Relaxed surfaces of LuOH (P21/c)

Miller indices refer to the conventional cell with roughly a = 5.4 Å, b = 5.3 Å, c = 5.4 Å, beta = 99.9°. A slab's termination, or an adsorbate's site, needn't be the most stable one. Unless it was free, the lattice is the bulk crystal's, which may come from another functional.

A (100) slab (8 H, 8 Lu and 8 O atoms), relaxed in r2SCAN:
24
Lattice="5.3814 0 0 0 5.4536 0 0 0 25.1192" pbc="T T F"
H 3.948 0.073 7.69
H 4.125 2.8 7.69
Lu 5.123 1.366 8.948
Lu 2.949 4.093 8.948
O 1.336 0.008 9.679
O 1.355 2.735 9.679
O 4.023 2.707 10.251
O 4.049 5.434 10.251
Lu 2.494 1.333 10.989
Lu 0.197 4.06 10.989
H 0.896 2.317 12.229
H 1.795 5.043 12.229
H 3.586 1.281 12.891
H 4.486 4.008 12.891
Lu 5.184 2.264 14.131
Lu 2.888 4.991 14.131
O 1.332 0.891 14.868
O 1.359 3.617 14.868
O 4.046 0.862 15.441
O 4.026 3.589 15.441
Lu 2.432 2.231 16.171
Lu 0.258 4.958 16.171
H 1.434 0.798 17.429
H 1.257 3.525 17.429

A (11-1) slab (16 H, 16 Lu and 16 O atoms), relaxed in r2SCAN:
48
Lattice="6.9611 0 0 -3.3708 6.7684 0 0 0 27.4662" pbc="T T F"
H -1.47 3.191 7.761
O 1.729 2.359 7.985
O 3.696 5.65 8.051
Lu 3.506 3.54 8.487
Lu 1.644 0.341 8.632
H 3.821 1.176 8.705
H -0.136 5.528 8.654
Lu 0.133 3.251 9.142
Lu 1.927 6.442 9.085
O -0.129 1.119 9.582
O 1.963 4.385 9.762
H 4.868 3.658 10.13
H 2.021 0.55 10.816
O 1.659 6.665 11.216
O 0.147 3.157 11.36
Lu -0.089 1.016 11.753
Lu 1.695 4.588 11.909
H 3.782 5.525 12.091
H 3.149 3.027 12.229
Lu -1.699 3.953 12.298
Lu 3.476 0.784 12.468
O -0.153 5.403 12.826
O 5.321 1.888 12.991
H 1.403 1.155 13.285
H 1.968 4.913 14.182
O -1.95 4.179 14.475
O 3.524 0.665 14.64
Lu -0.105 5.284 14.998
Lu 5.07 2.115 15.168
H 0.222 3.041 15.237
H 6.55 0.543 15.375
Lu 1.676 1.48 15.557
Lu 3.46 5.051 15.714
O 3.224 2.911 16.106
O -1.659 6.17 16.25
H 1.349 5.517 16.65
H 5.464 2.41 17.337
O 1.408 1.682 17.704
O 3.5 4.948 17.884
Lu 3.238 2.816 18.325
Lu -1.927 6.394 18.381
H 3.506 0.54 18.812
H -0.45 4.892 18.761
Lu 1.727 5.727 18.835
Lu -0.135 2.527 18.98
O 6.636 0.418 19.415
O 1.641 3.709 19.481
H 4.841 2.877 19.705

A (111) slab (16 H, 16 Lu and 16 O atoms), relaxed in r2SCAN:
48
Lattice="7.5613 0 0 3.2018 6.9605 0 0 0 26.3985" pbc="T T F"
H 7.104 1.272 7.818
O 2.831 1.805 8.017
O 4.588 5.264 8.156
H 8.16 6.113 8.153
Lu 6.1 6.743 8.726
Lu 4.239 3.241 8.848
Lu 10.293 6.237 8.807
Lu 8.54 2.481 8.95
O 2.388 4.128 9.402
H 6.362 3.28 9.473
O 1.124 0.513 9.753
H 4.165 1.223 10.065
H 6.546 5.817 10.613
O 9.703 6.409 10.878
H 4.387 3.828 10.988
O 8.341 2.822 11.12
Lu 2.249 4.362 11.614
Lu 6.466 3.796 11.692
Lu 0.467 0.758 11.806
Lu 4.674 0.191 11.859
O 6.149 1.727 12.343
H 2.528 0.739 12.457
O 8.013 5.096 12.608
H 3.516 5.749 12.943
H 2.789 3.375 13.456
O 5.853 4.028 13.791
H 8.136 1.424 13.941
O 4.515 0.436 14.056
Lu 5.99 1.972 14.539
Lu 2.636 1.405 14.592
Lu 7.4 5.328 14.707
Lu 4.056 4.762 14.785
O 5.526 6.302 15.278
H 9.48 5.295 15.41
O 4.163 2.715 15.521
H 7.32 3.306 15.786
H 6.499 0.94 16.333
O 1.979 1.65 16.646
H 7.505 5.844 16.926
O 3.917 4.996 16.997
Lu 5.326 6.643 17.448
Lu 3.574 2.887 17.591
Lu 9.627 5.883 17.551
Lu 7.766 2.38 17.672
H 5.706 3.01 18.245
O 9.279 3.859 18.242
O 0.273 0.358 18.382
H 3.561 0.891 18.581

A (011) slab (12 H, 12 Lu and 12 O atoms), relaxed in r2SCAN:
36
Lattice="5.3117 0 0 -0.8941 7.6093 0 0 0 25.2514" pbc="T T F"
O 0.076 2.85 7.818
H 2.7 5.701 7.772
O -0.066 6.746 7.884
Lu 1.357 1.186 8.121
Lu 0.882 4.847 8.197
H 2.371 3.069 8.697
H 3.245 0.739 8.891
Lu 3.702 6.595 9.44
Lu 4.188 2.653 9.653
O 0.27 0.971 9.845
O -0.554 4.731 9.761
H 1.845 5.514 10.068
H 2.658 2.009 11.395
O 4.242 6.64 11.613
O -0.24 2.898 11.686
Lu 0.364 5.001 11.754
Lu 0.806 0.987 11.965
H 1.324 6.904 12.502
H 2.2 4.509 12.749
Lu 3.611 2.817 13.286
Lu 3.159 6.412 13.498
O 4.657 0.905 13.566
O 4.593 4.773 13.638
H 1.76 1.794 13.856
H 1.679 5.899 15.184
O 4.148 2.833 15.406
O 4.077 6.682 15.491
Lu 0.23 1.151 15.598
Lu -0.178 4.818 15.811
H 1.173 3.065 16.36
H 2.046 0.734 16.555
Lu 3.06 2.617 17.13
Lu 2.641 6.565 17.054
O 4.341 0.953 17.433
O 3.589 4.667 17.368
H 0.823 5.711 17.479
